Relaxed structures from a DFT study of interstitial H in amorphous In-Ga-Zn oxide (In:Ga:Zn = 1:3:6)

They can include metastable forms and reference structures, such as a clean host or a free molecule. Learned potentials proposed many of the starting structures, and made any amorphous part.

A periodic cell (Ga21HIn7O84Zn42, charge +1), relaxed in r2SCAN:
155
Lattice="12.5287 0 0 0 12.5287 0 0 0 12.5287" pbc="T T T"
Zn 9.337 4.29 0.004
O 10.479 5.922 0.026
O 4.862 4.184 0.103
O 1.626 5.106 0.137
O 4.665 12.073 0.139
Zn 11.699 1.824 0.217
In 8.422 8.841 0.495
Zn 3.539 5.58 0.558
Ga 9.405 12.177 0.592
O 7.326 5.15 0.846
O 6.565 1.894 0.881
O 10.513 3.127 0.986
O 6.595 9.689 1.012
O 3.236 9.501 1.112
O 9.691 10.418 1.208
Zn 4.925 8.576 1.347
Ga 6.283 3.651 1.364
O 0.181 10.086 1.521
Zn 4.942 0.761 1.645
Zn 1.877 2.126 1.629
O 0.196 0.899 1.686
Zn 1.536 8.522 1.674
O 0.082 6.65 1.77
Zn 1.247 11.758 1.811
Ga 1.217 5.228 2.033
Zn 10.685 6.692 1.962
O 8.804 7.523 2.015
O 9.375 0.561 2.168
O 2.929 5.82 2.353
Ga 11.126 10.09 2.374
O 3.269 1.116 2.501
O 0.963 3.542 2.625
Zn 7.95 5.84 2.572
Ga 9.998 3.417 2.707
Zn 6.978 10.768 2.664
O 6.417 12.505 2.669
Ga 7.737 1.255 2.777
O 8.129 3.121 2.77
O 5.23 3.493 2.818
Zn 11.227 0.863 2.9
O 9.905 5.235 3.056
O 4.976 7.938 3.14
O 10.957 8.573 3.334
Ga 3.481 6.997 3.639
O 1.969 8.125 3.601
O 1.931 11.398 3.654
Zn 9.031 8.467 3.795
O 11.22 11.508 3.752
O 10.972 2.45 3.979
O 7.578 9.672 4.002
Ga 2.774 0.479 4.116
Ga 5.312 4.592 4.198
O 7.006 5.426 4.2
H 10.426 11.42 4.31
Zn 0.083 8.074 4.412
Zn 5.774 9.048 4.485
Zn 2.553 9.729 4.646
O 7.849 1.379 4.666
In 0.606 3.086 4.658
Zn 7.691 3.394 4.768
O 1.183 1.122 4.861
Zn 10.021 5.693 4.948
O 4.275 5.88 4.888
Zn 0.405 11.734 4.999
O 1.588 4.861 5.331
O 11.706 6.649 5.338
O 4.304 10.029 5.336
O 4.068 0.496 5.406
O 9.007 7.371 5.395
O 0.687 9.689 5.437
O 5.771 3.375 5.664
Zn 7.138 6.729 5.65
O 9.132 4.141 5.821
Zn 10.357 2.578 5.948
Ga 8.044 0.281 6.099
Ga 5.148 1.716 6.201
O 11.919 3.671 6.295
Ga 0.11 5.402 6.329
O 6.408 8.439 6.271
O 8.821 11.142 6.274
Zn 3.005 5.727 6.374
Zn 4.746 11.514 6.5
Zn 7.996 9.473 6.614
O 3.054 7.611 6.726
Zn 10.282 7.721 6.847
O 6.356 0.416 6.915
O 9.554 1.087 6.914
O 12.377 11.785 6.958
Zn 4.588 8.643 7.052
Ga 0.272 9.907 7.217
Zn 5.765 4.412 7.429
O 7.122 5.824 7.367
Zn 10.395 11.706 7.366
O 11.118 9.299 7.581
O 3.863 4.685 7.826
O 10.589 6.028 7.792
O 0.787 6.196 7.845
O 4.438 1.99 7.906
In 8.966 4.71 7.85
Zn 0.752 0.568 8.143
O 4.358 10.58 8.148
O 1.307 2.514 8.222
O 8.673 8.493 8.227
Zn 2.104 7.639 8.394
Ga 3.039 3.065 8.45
O 7.124 3.401 8.505
O 1.439 9.471 8.503
Zn 9.372 1.601 8.825
Zn 6.146 1.606 8.85
O 10.13 3.335 8.901
Ga 11.947 6.118 9.039
In 7.176 7.232 8.965
O 5.341 8.105 9.002
O 11.438 0.853 9.126
Zn 2.601 10.82 9.167
O 9.689 11.289 9.271
In 12.086 2.945 9.367
O 1.955 0.003 9.514
Zn 3.993 5.596 9.649
In 10.278 9.19 9.569
Ga 5.128 9.793 9.644
O 7.808 0.973 9.737
O 8.465 5.691 9.831
O 2.649 6.821 10.045
Zn 7.943 11.603 9.956
Ga 7.254 4.242 10.146
O 3.207 3.681 10.232
O 5.883 5.502 10.244
O 12.467 4.866 10.319
O 11.403 7.405 10.255
Ga 11.076 12.071 10.36
O 6.552 10.49 10.477
O 11.714 10.393 10.664
O 5.612 1.965 10.758
O 3.619 9.898 10.791
Zn 9.663 6.647 10.987
O 8.837 8.422 11.093
Zn 1.73 0.747 11.247
O 0.308 2.206 11.23
Zn 1.53 3.721 11.35
O 8.095 3.265 11.445
Zn 3.051 8.043 11.434
Ga 7.243 1.574 11.622
Ga 4.222 2.796 11.566
O 10.671 0.296 11.985
In 0.044 6.444 11.974
Zn 0.437 10.001 11.995
Zn 5.996 5.924 12.139
O 7.867 12.334 12.12
O 1.2 8.2 12.221
Zn 6.264 11.174 12.272
O 2.739 2.072 12.374
Ga 3.359 10.854 12.421
O 1.674 11.607 12.363
O 4.579 7.168 12.515

A periodic cell (Ga21HIn7O84Zn42, charge +1), relaxed in HSE06:
155
Lattice="12.5287 0 0 0 12.5287 0 0 0 12.5287" pbc="T T T"
O 4.839 4.184 0.092
O 1.607 5.104 0.13
Zn 11.701 1.81 0.216
O 4.673 12.045 0.161
In 8.445 8.853 0.515
Zn 3.523 5.578 0.557
Ga 9.398 12.188 0.597
O 6.525 1.907 0.852
O 7.294 5.144 0.853
O 10.512 3.113 0.993
O 6.613 9.681 1.002
O 3.235 9.487 1.093
O 9.684 10.435 1.229
Zn 4.928 8.569 1.342
Ga 6.253 3.65 1.351
O 0.174 10.09 1.518
Zn 4.96 0.756 1.647
Zn 1.896 2.129 1.637
O 0.21 0.903 1.684
O 0.051 6.627 1.748
Zn 1.534 8.525 1.667
Zn 1.245 11.756 1.806
Zn 10.663 6.647 1.933
Ga 1.202 5.226 2.018
O 8.815 7.516 2.009
O 9.388 0.566 2.173
O 2.896 5.849 2.336
Ga 11.128 10.101 2.38
O 3.283 1.115 2.508
O 0.977 3.55 2.635
Zn 7.943 5.829 2.562
Zn 6.994 10.768 2.645
Ga 9.986 3.404 2.705
O 6.449 12.515 2.67
Ga 7.766 1.244 2.821
O 8.124 3.101 2.777
O 5.213 3.518 2.809
Zn 11.245 0.869 2.902
O 9.889 5.218 3.059
O 4.957 7.954 3.141
O 10.955 8.605 3.353
Ga 3.469 7.003 3.625
O 1.959 8.13 3.6
O 1.932 11.409 3.658
Zn 9.035 8.465 3.797
O 11.23 11.52 3.753
O 10.972 2.453 3.971
O 7.574 9.667 3.987
Ga 2.774 0.487 4.115
Ga 5.309 4.597 4.195
O 7 5.426 4.199
H 10.439 11.434 4.306
Zn 0.07 8.093 4.426
Zn 5.775 9.048 4.489
Zn 2.551 9.735 4.636
O 7.874 1.381 4.692
In 0.613 3.092 4.656
Zn 7.688 3.403 4.771
O 1.188 1.137 4.855
Zn 10.033 5.687 4.949
O 4.255 5.876 4.859
Zn 0.412 11.74 5.01
O 11.718 6.641 5.343
O 4.303 10.028 5.34
O 4.06 0.502 5.408
O 1.597 4.84 5.35
O 9.022 7.369 5.398
O 0.691 9.702 5.451
O 5.763 3.37 5.653
Zn 7.162 6.724 5.655
O 9.128 4.14 5.833
Zn 10.353 2.578 5.934
Ga 8.043 0.288 6.124
Ga 5.137 1.719 6.201
O 11.915 3.68 6.264
Ga 0.123 5.397 6.328
O 6.416 8.432 6.269
O 8.806 11.149 6.294
Zn 3.02 5.724 6.37
Zn 4.734 11.517 6.497
Zn 7.999 9.469 6.638
O 3.072 7.598 6.746
O 6.35 0.432 6.914
O 9.554 1.091 6.928
Zn 10.295 7.708 6.857
O 12.369 11.789 6.966
Zn 4.595 8.648 7.052
Ga 0.265 9.917 7.224
Zn 5.77 4.396 7.426
O 7.132 5.809 7.366
Zn 10.389 11.719 7.377
O 11.124 9.288 7.595
O 3.868 4.674 7.823
O 10.58 6.019 7.803
O 0.773 6.198 7.845
O 4.425 1.997 7.896
In 8.972 4.704 7.854
Zn 0.745 0.571 8.163
O 1.293 2.523 8.234
O 8.68 8.488 8.246
O 4.371 10.579 8.15
Ga 3.028 3.067 8.444
Zn 2.092 7.644 8.392
O 7.13 3.401 8.506
O 1.444 9.483 8.493
Zn 6.137 1.608 8.849
Zn 9.37 1.614 8.834
O 10.138 3.343 8.911
In 7.181 7.222 8.934
Ga 11.942 6.11 9.039
O 5.374 8.114 9.005
O 11.436 0.854 9.147
Zn 2.615 10.82 9.165
O 9.694 11.283 9.281
In 12.082 2.94 9.385
O 1.965 0.003 9.512
Zn 3.987 5.589 9.637
In 10.29 9.192 9.576
Ga 5.138 9.794 9.643
O 7.804 0.98 9.742
O 8.454 5.703 9.828
O 2.663 6.83 10.038
Zn 7.951 11.616 9.963
Ga 7.254 4.25 10.137
O 3.199 3.675 10.222
O 5.879 5.49 10.24
O 12.463 4.862 10.315
O 11.407 7.398 10.251
Ga 11.072 12.064 10.367
O 6.554 10.504 10.466
O 5.595 1.954 10.748
O 11.718 10.393 10.661
O 3.631 9.899 10.787
Zn 9.658 6.668 10.977
O 8.886 8.455 11.129
Zn 1.738 0.744 11.247
O 0.306 2.205 11.231
Zn 1.532 3.717 11.345
O 8.081 3.268 11.435
Zn 3.048 8.043 11.436
Ga 7.223 1.581 11.616
Ga 4.216 2.797 11.553
O 10.67 0.28 11.991
In 0.034 6.436 11.968
Zn 0.437 9.995 11.995
Zn 5.976 5.912 12.13
O 7.867 12.35 12.127
O 1.186 8.186 12.22
Zn 6.274 11.168 12.263
O 2.74 2.077 12.367
Ga 3.363 10.846 12.416
O 1.685 11.598 12.36
Zn 9.357 4.256 12.505
O 10.472 5.897 12.526
O 4.572 7.161 12.518

A periodic cell (Ga21HIn7O84Zn42, charge +1), relaxed in r2SCAN:
155
Lattice="12.5287 0 0 0 12.5287 0 0 0 12.5287" pbc="T T T"
Zn 9.319 4.258 0.05
O 4.756 4.267 0.057
O 10.418 5.926 0.093
O 4.76 12.001 0.08
O 1.596 5.091 0.163
Zn 11.68 1.839 0.311
Zn 3.459 5.696 0.471
In 8.52 8.816 0.518
Ga 9.443 12.148 0.558
O 6.356 1.951 0.705
O 6.618 9.654 0.823
O 7.287 5.041 0.877
O 3.25 9.435 1.007
O 10.454 3.12 1.086
O 9.719 10.408 1.216
Ga 6.075 3.639 1.292
Zn 4.962 8.573 1.271
O 0.183 10.03 1.515
Zn 4.963 0.761 1.555
Zn 1.931 2.107 1.606
O 0.261 0.944 1.697
Zn 1.532 8.521 1.675
O 0.038 6.565 1.835
Zn 1.172 11.738 1.821
O 9.489 0.612 2.077
Ga 1.257 5.217 2.083
Zn 10.643 6.657 2.066
O 8.734 7.528 2.093
O 2.971 5.877 2.319
Zn 6.859 10.735 2.387
O 3.324 1.105 2.483
Zn 7.898 5.849 2.548
Ga 11.155 10.163 2.479
O 6.408 12.516 2.639
O 1.069 3.524 2.658
Ga 9.964 3.29 2.828
O 5.181 3.507 2.83
Zn 11.296 0.747 2.997
Ga 7.922 0.921 2.974
O 9.77 5.133 3.093
O 5.032 8.025 3.099
O 8.198 2.706 3.313
O 10.926 8.536 3.297
Ga 3.518 7.087 3.584
O 1.958 8.123 3.573
O 1.955 11.373 3.627
O 11.362 11.506 3.696
Zn 9.008 8.566 3.833
O 7.617 9.916 3.919
O 11.045 2.388 4.042
Ga 2.763 0.456 4.068
Ga 5.223 4.652 4.16
O 6.947 5.46 4.182
Zn 0.031 8.054 4.389
Zn 5.817 9.207 4.417
H 8.105 11.445 4.363
Zn 2.486 9.722 4.621
O 8.313 12.413 4.552
In 0.632 3.042 4.666
O 1.234 1.093 4.91
Zn 7.616 3.672 4.874
O 4.267 5.98 4.868
Zn 0.308 11.692 4.94
Zn 10.021 5.692 4.962
O 1.615 4.828 5.341
O 11.713 6.594 5.319
O 4.25 9.993 5.287
O 4.09 0.492 5.361
O 9 7.382 5.379
O 0.657 9.631 5.436
O 5.725 3.436 5.627
Zn 7.136 6.758 5.648
O 9.151 4.126 5.887
Zn 10.408 2.566 6.012
Ga 5.04 1.798 6.183
O 6.366 8.464 6.155
Ga 8.057 0.19 6.335
O 11.952 3.659 6.304
Ga 0.131 5.379 6.329
Zn 2.994 5.747 6.349
Zn 4.42 11.499 6.462
O 3 7.613 6.733
O 6.436 0.782 6.865
O 9.598 1.029 6.912
Zn 10.193 7.722 6.906
Zn 4.563 8.599 6.97
Zn 7.796 9.373 6.964
O 12.375 11.76 6.966
Ga 0.227 9.877 7.199
O 8.339 11.147 7.237
Zn 5.755 4.463 7.437
O 7.113 5.859 7.363
Zn 10.45 11.651 7.534
O 11.034 9.345 7.579
O 3.854 4.701 7.811
O 10.573 6.031 7.819
O 4.357 1.992 7.891
In 8.955 4.71 7.916
O 0.78 6.156 7.87
Zn 0.746 0.562 8.118
O 4.236 10.589 8.092
O 1.274 2.508 8.235
O 8.677 8.34 8.346
Ga 2.99 3.093 8.435
O 7.145 3.436 8.449
Zn 2.074 7.623 8.408
O 1.362 9.427 8.511
Zn 6.189 1.655 8.743
O 10.165 3.286 8.835
Zn 9.404 1.564 8.887
O 5.37 8.135 8.896
Ga 11.939 6.086 9.062
In 7.132 7.12 9.1
O 11.434 0.82 9.155
Zn 2.485 10.785 9.204
Zn 7.882 11.511 9.28
In 12.085 2.91 9.424
O 9.776 11.235 9.418
O 1.911 12.524 9.525
Zn 3.968 5.592 9.646
In 10.309 9.158 9.647
Ga 5.073 9.805 9.554
O 7.789 0.898 9.68
O 8.432 5.581 9.901
O 2.67 6.847 10.055
O 3.163 3.708 10.212
Ga 7.159 4.094 10.185
O 5.874 5.488 10.229
O 6.546 10.583 10.216
O 11.384 7.361 10.291
O 12.431 4.843 10.36
Ga 11.153 12.034 10.427
O 5.755 2.312 10.616
O 3.609 9.906 10.742
O 11.818 10.351 10.665
Zn 9.643 6.579 10.995
O 8.821 8.36 11.111
Zn 1.711 0.731 11.27
O 0.303 2.201 11.296
O 8.2 3.191 11.413
Zn 1.526 3.71 11.377
Zn 3.023 8.081 11.449
Ga 4.241 2.832 11.505
Ga 7.276 1.546 11.585
O 10.756 0.277 12.023
Zn 6.365 11.166 12.027
Zn 6.006 5.905 12.137
In 12.509 6.403 12.051
Zn 0.45 9.959 12.054
O 7.86 12.394 12.213
O 2.817 2.034 12.333
O 1.182 8.127 12.253
Ga 3.387 10.86 12.398
O 1.701 11.595 12.378
O 4.624 7.183 12.452

A periodic cell (Ga21HIn7O84Zn42, charge +1), relaxed in HSE06:
155
Lattice="12.5287 0 0 0 12.5287 0 0 0 12.5287" pbc="T T T"
O 10.413 5.875 0.043
O 4.695 4.325 0.061
O 1.539 5.1 0.131
O 4.768 11.998 0.078
Zn 11.703 1.821 0.294
Zn 3.392 5.743 0.441
In 8.556 8.846 0.519
O 6.229 1.996 0.644
Ga 9.426 12.185 0.587
O 6.65 9.641 0.847
O 7.22 5.047 0.871
O 3.255 9.494 1.029
O 10.451 3.077 1.094
O 9.71 10.444 1.245
Ga 6 3.67 1.283
Zn 4.954 8.597 1.251
O 0.172 10.06 1.511
Zn 4.979 0.74 1.568
Zn 1.957 2.121 1.621
O 0.285 0.945 1.681
Zn 1.552 8.585 1.667
O 12.511 6.538 1.803
Zn 1.197 11.742 1.811
Zn 10.605 6.581 2.015
O 9.518 0.603 2.127
Ga 1.212 5.21 2.05
O 8.765 7.513 2.057
O 2.908 5.893 2.286
Zn 6.882 10.719 2.413
O 3.339 1.094 2.491
Zn 7.885 5.841 2.516
Ga 11.161 10.189 2.498
O 6.46 12.513 2.635
O 1.065 3.533 2.67
Ga 9.944 3.243 2.828
O 5.154 3.519 2.835
Zn 11.351 0.759 3.002
Ga 7.978 0.852 3.077
O 9.74 5.087 3.078
O 5.006 8.008 3.063
O 10.93 8.58 3.322
O 8.212 2.64 3.382
Ga 3.488 7.085 3.542
O 1.94 8.13 3.557
O 1.98 11.375 3.634
O 11.405 11.526 3.709
Zn 9.026 8.536 3.828
O 7.612 9.866 3.932
Ga 2.793 0.45 4.076
O 11.048 2.386 4.053
Ga 5.205 4.675 4.151
O 6.939 5.446 4.161
Zn 0.014 8.064 4.405
Zn 5.809 9.127 4.418
H 8.097 11.331 4.408
Zn 2.491 9.708 4.622
O 8.328 12.293 4.616
In 0.645 3.044 4.676
O 4.223 5.989 4.826
O 1.28 1.117 4.901
Zn 7.59 3.662 4.882
Zn 10.034 5.653 4.937
Zn 0.358 11.674 4.939
O 11.727 6.556 5.306
O 4.26 9.96 5.284
O 4.136 0.464 5.362
O 1.628 4.788 5.392
O 9.023 7.342 5.371
O 0.674 9.622 5.459
O 5.679 3.481 5.615
Zn 7.178 6.698 5.654
O 9.125 4.126 5.906
Zn 10.377 2.585 6.002
Ga 5.031 1.825 6.148
O 6.348 8.361 6.133
O 11.945 3.647 6.292
Ga 0.137 5.359 6.344
Ga 8.002 0.097 6.382
Zn 3.01 5.753 6.353
Zn 4.477 11.451 6.444
O 6.534 1.043 6.821
O 3.007 7.606 6.763
Zn 10.253 7.668 6.87
O 9.519 1.026 6.953
Zn 4.578 8.575 6.985
Zn 7.742 9.294 7.001
O 0.007 11.786 6.966
Ga 0.243 9.887 7.217
O 7.759 11.117 7.322
Zn 5.792 4.417 7.438
O 7.137 5.815 7.385
O 11.147 9.18 7.627
Zn 10.754 12.196 7.679
O 4.311 2.004 7.849
O 3.896 4.709 7.819
O 10.609 5.989 7.826
In 8.982 4.739 7.932
O 0.789 6.154 7.868
Zn 0.988 0.562 8.15
O 4.332 10.577 8.102
O 1.282 2.538 8.23
O 8.696 8.298 8.343
Ga 2.985 3.136 8.433
Zn 2.044 7.656 8.408
O 7.229 3.386 8.484
O 1.404 9.491 8.53
Zn 6.036 1.639 8.766
Zn 8.902 1.831 8.804
O 10.148 3.202 8.77
O 5.411 8.12 8.904
Ga 11.967 6.068 9.069
In 7.146 7.089 9.095
O 11.686 0.713 9.158
Zn 2.592 10.802 9.189
O 9.802 11.307 9.247
Zn 7.861 11.47 9.271
In 12.052 2.832 9.394
O 2.195 0.062 9.527
Zn 3.967 5.621 9.628
In 10.318 9.178 9.588
Ga 5.141 9.785 9.574
O 7.59 0.84 9.728
O 8.435 5.569 9.915
O 2.651 6.852 10.047
O 3.139 3.738 10.206
Ga 7.12 4.088 10.21
O 5.88 5.504 10.227
O 12.393 4.771 10.318
O 11.421 7.342 10.296
O 6.614 10.485 10.3
Ga 11.089 12.037 10.429
O 5.732 2.457 10.6
O 3.659 9.901 10.745
O 11.693 10.349 10.735
Zn 9.655 6.614 10.974
O 8.899 8.406 11.126
Zn 1.756 0.75 11.256
O 0.306 2.182 11.271
Zn 1.467 3.746 11.308
O 8.203 3.158 11.391
Zn 3.006 8.105 11.414
Ga 4.207 2.888 11.519
Ga 7.211 1.557 11.601
O 10.686 0.316 11.992
In 12.492 6.431 12.048
Zn 0.424 9.97 12.049
Zn 5.958 5.931 12.139
Zn 6.383 11.161 12.06
O 2.818 2.056 12.342
O 1.179 8.146 12.258
O 1.7 11.591 12.341
O 7.836 12.441 12.272
O 4.582 7.214 12.436
Ga 3.391 10.874 12.375
Zn 9.377 4.195 12.517

A periodic cell (Ga21HIn7O84Zn42, charge -1), relaxed in r2SCAN:
155
Lattice="12.5287 0 0 0 12.5287 0 0 0 12.5287" pbc="T T T"
O 10.505 5.929 0.006
O 4.83 4.138 0.108
O 1.565 5.055 0.124
O 4.647 12.08 0.15
Zn 11.734 1.769 0.25
Zn 3.473 5.513 0.545
O 6.419 9.422 0.508
Ga 9.416 12.155 0.603
In 8.362 8.952 0.68
O 6.625 1.911 0.913
O 7.205 5.221 0.906
O 10.646 3.172 0.985
O 3.187 9.475 1.037
O 9.762 10.444 1.233
Zn 4.888 8.558 1.254
Ga 6.249 3.673 1.355
O 0.178 10.031 1.508
Zn 1.489 8.479 1.625
Zn 4.964 0.682 1.7
O 0.238 0.899 1.696
Zn 1.899 2.07 1.657
O 0.086 6.635 1.735
Zn 1.192 11.713 1.833
Ga 1.155 5.176 2.02
Zn 10.701 6.727 1.985
O 8.844 7.488 2.025
O 9.415 0.694 2.072
O 2.893 5.666 2.363
Ga 11.161 10.187 2.496
O 3.327 1.153 2.572
O 0.952 3.497 2.643
Zn 7.982 5.818 2.585
O 6.514 12.473 2.598
Ga 7.758 1.305 2.675
Ga 10.056 3.414 2.692
O 8.188 3.153 2.786
O 5.284 3.46 2.861
Zn 11.221 0.783 2.968
O 4.971 7.746 2.97
O 9.936 5.228 3.055
O 10.964 8.572 3.327
O 1.949 8.041 3.534
Ga 3.455 6.917 3.563
O 7.487 9.557 3.592
O 1.975 11.386 3.647
O 11.354 11.556 3.696
Zn 9.047 8.51 3.803
O 11.015 2.448 3.976
Zn 6.879 11.283 3.953
Ga 2.802 0.455 4.159
Ga 5.342 4.585 4.221
O 7.037 5.411 4.23
Zn 5.78 8.864 4.28
Zn 0.044 8.015 4.388
O 7.855 1.324 4.621
Zn 2.474 9.666 4.556
In 0.627 3.022 4.673
Zn 7.703 3.351 4.763
O 4.289 5.887 4.867
Zn 0.319 11.693 4.926
O 1.244 1.087 4.951
Zn 10.059 5.669 4.965
O 4.253 9.798 5.146
O 11.829 6.439 5.152
O 4.154 0.457 5.416
O 1.696 4.703 5.429
O 9.056 7.359 5.376
O 0.658 9.609 5.414
H 6.399 11.362 5.517
O 5.765 3.38 5.698
Zn 7.192 6.727 5.651
O 9.124 4.119 5.843
Zn 10.38 2.577 5.918
Ga 8.069 0.35 6.157
O 6.407 8.444 6.155
Zn 4.808 11.313 6.236
Ga 5.156 1.705 6.289
O 11.947 3.627 6.334
Ga 0.183 5.338 6.306
Zn 3.071 5.688 6.377
O 8.73 11.157 6.395
O 3.045 7.548 6.751
Zn 7.824 9.563 6.757
O 9.637 1.083 6.902
O 12.391 11.753 6.942
Zn 10.065 7.817 6.957
Zn 4.575 8.602 6.952
O 6.549 0.776 7.116
Ga 0.241 9.873 7.182
Zn 10.411 11.627 7.303
O 7.118 5.861 7.388
Zn 5.782 4.413 7.452
O 11.059 9.342 7.597
O 10.496 6.086 7.741
O 0.707 6.218 7.824
O 3.894 4.706 7.881
In 8.937 4.704 7.87
O 4.418 2.008 7.961
O 4.295 10.557 7.969
Zn 0.755 0.576 8.09
O 1.32 2.526 8.229
O 8.593 8.546 8.294
Zn 2.068 7.603 8.385
Ga 3.041 3.084 8.466
O 1.408 9.436 8.469
O 7.134 3.494 8.596
Zn 9.468 1.6 8.806
Zn 6.238 1.654 8.894
O 10.142 3.381 8.932
O 5.358 8.192 8.947
Ga 11.846 6.14 8.996
In 7.13 7.218 9.028
O 11.474 0.892 9.11
Zn 2.562 10.815 9.076
In 12.112 2.979 9.349
O 9.71 11.334 9.276
Ga 5.092 9.896 9.53
O 1.942 12.525 9.477
In 10.267 9.251 9.64
Zn 3.987 5.595 9.708
O 7.948 1.082 9.835
O 8.479 5.758 9.895
O 2.615 6.805 10.033
Zn 7.981 11.683 9.961
Ga 7.273 4.319 10.239
O 11.358 7.433 10.221
O 3.215 3.67 10.261
O 12.418 4.899 10.275
O 5.888 5.578 10.299
O 6.384 10.843 10.298
Ga 11.107 12.112 10.345
O 11.781 10.444 10.613
O 3.591 9.936 10.713
O 5.672 1.972 10.787
Zn 9.611 6.791 11.089
Zn 1.706 0.71 11.225
O 0.298 2.188 11.214
O 8.914 8.582 11.225
Zn 1.552 3.639 11.395
Zn 3.007 8.082 11.385
O 8.111 3.336 11.533
Ga 4.234 2.74 11.57
Ga 7.312 1.586 11.653
In 0.035 6.425 11.917
O 10.671 0.3 11.972
Zn 0.397 10.005 12.021
O 7.871 12.309 12.134
Zn 5.941 6.008 12.215
O 1.154 8.185 12.163
Zn 6.255 11.153 12.261
O 2.734 2.033 12.369
Zn 9.522 4.26 12.435
Ga 3.349 10.859 12.382
O 1.659 11.607 12.359
O 4.407 7.099 12.463

A periodic cell (Ga21HIn7O84Zn42, charge -1), relaxed in HSE06:
155
Lattice="12.5287 0 0 0 12.5287 0 0 0 12.5287" pbc="T T T"
O 4.819 4.135 0.1
O 1.554 5.054 0.118
Zn 11.727 1.76 0.247
O 4.652 12.052 0.167
Zn 3.465 5.512 0.543
O 6.45 9.421 0.537
Ga 9.406 12.158 0.608
In 8.384 8.947 0.666
O 6.621 1.921 0.908
O 7.182 5.216 0.913
O 10.636 3.162 0.989
O 3.186 9.453 1.01
Zn 4.899 8.551 1.248
O 9.75 10.45 1.242
Ga 6.231 3.672 1.35
O 0.171 10.034 1.5
Zn 1.483 8.48 1.616
Zn 4.968 0.671 1.702
O 0.244 0.904 1.689
Zn 1.908 2.071 1.661
O 0.07 6.619 1.721
Zn 1.181 11.713 1.83
Ga 1.15 5.176 2.009
Zn 10.689 6.711 1.974
O 8.841 7.492 2.017
O 9.413 0.693 2.073
O 2.874 5.689 2.349
Ga 11.16 10.19 2.489
O 3.331 1.152 2.577
O 0.964 3.507 2.649
Zn 7.975 5.816 2.579
O 6.519 12.495 2.616
Ga 7.767 1.311 2.689
Ga 10.049 3.413 2.692
O 8.188 3.149 2.795
O 5.272 3.479 2.854
Zn 11.224 0.787 2.962
O 4.953 7.77 2.979
O 9.928 5.223 3.055
O 10.964 8.583 3.322
O 1.942 8.046 3.53
Ga 3.448 6.925 3.551
O 1.976 11.396 3.647
O 7.489 9.559 3.652
O 11.366 11.559 3.68
Zn 9.05 8.506 3.8
O 11.015 2.452 3.965
Zn 6.895 11.292 3.955
Ga 2.798 0.462 4.159
Ga 5.34 4.59 4.219
O 7.028 5.415 4.23
Zn 5.772 8.868 4.299
Zn 0.037 8.026 4.393
Zn 2.471 9.671 4.545
O 7.871 1.323 4.631
In 0.632 3.03 4.667
Zn 7.7 3.354 4.767
O 4.27 5.88 4.842
O 1.243 1.102 4.935
Zn 0.319 11.692 4.924
Zn 10.067 5.669 4.965
O 11.837 6.44 5.16
O 4.245 9.804 5.16
O 4.139 0.468 5.425
O 1.697 4.689 5.441
O 9.066 7.36 5.379
O 0.657 9.618 5.42
H 6.406 11.38 5.536
O 5.759 3.377 5.689
Zn 7.211 6.724 5.659
O 9.125 4.117 5.849
Zn 10.381 2.576 5.904
Ga 8.066 0.359 6.171
O 6.405 8.432 6.168
Zn 4.794 11.32 6.237
Ga 5.15 1.708 6.29
O 11.947 3.633 6.302
Ga 0.19 5.334 6.304
Zn 3.079 5.684 6.371
O 8.72 11.167 6.404
O 3.06 7.534 6.771
Zn 7.82 9.564 6.755
O 9.634 1.09 6.91
O 12.382 11.758 6.942
Zn 10.068 7.806 6.972
Zn 4.573 8.609 6.962
O 6.545 0.793 7.116
Ga 0.235 9.886 7.183
Zn 10.401 11.635 7.309
Zn 5.788 4.399 7.448
O 7.131 5.845 7.388
O 11.064 9.338 7.605
O 10.494 6.075 7.749
O 0.7 6.209 7.825
O 3.899 4.696 7.876
In 8.946 4.696 7.868
O 4.409 2.016 7.954
O 4.318 10.551 7.982
Zn 0.746 0.577 8.107
O 1.307 2.536 8.245
O 8.6 8.543 8.294
Zn 2.053 7.61 8.383
Ga 3.033 3.088 8.462
O 1.413 9.452 8.451
O 7.144 3.492 8.595
Zn 9.467 1.609 8.81
Zn 6.233 1.659 8.897
O 10.153 3.385 8.934
Ga 11.847 6.131 8.995
In 7.142 7.212 8.998
O 5.388 8.189 8.965
O 11.47 0.891 9.131
Zn 2.582 10.815 9.073
O 9.707 11.326 9.286
In 12.108 2.973 9.37
Ga 5.106 9.886 9.54
O 1.949 12.523 9.472
In 10.279 9.252 9.637
Zn 3.989 5.599 9.688
O 7.946 1.088 9.841
O 8.473 5.766 9.885
O 2.631 6.818 10.025
Zn 7.981 11.697 9.979
Ga 7.281 4.325 10.227
O 11.364 7.43 10.21
O 3.212 3.668 10.252
O 12.412 4.897 10.275
O 5.892 5.565 10.29
O 6.404 10.814 10.308
Ga 11.095 12.104 10.351
O 11.778 10.443 10.611
O 3.601 9.936 10.711
O 5.66 1.957 10.79
Zn 9.62 6.795 11.067
Zn 1.714 0.706 11.223
O 0.298 2.189 11.219
O 8.951 8.592 11.232
Zn 1.559 3.636 11.393
Zn 3.006 8.078 11.395
O 8.103 3.342 11.524
Ga 4.231 2.745 11.557
Ga 7.301 1.595 11.655
In 0.026 6.417 11.917
O 10.666 0.284 11.978
Zn 0.4 10 12.015
O 7.868 12.323 12.139
Zn 5.931 5.988 12.198
O 1.138 8.169 12.157
Zn 6.263 11.14 12.263
O 2.738 2.038 12.36
Zn 9.532 4.243 12.423
Ga 3.35 10.849 12.378
O 1.668 11.6 12.355
O 10.502 5.921 12.514
O 4.411 7.091 12.467
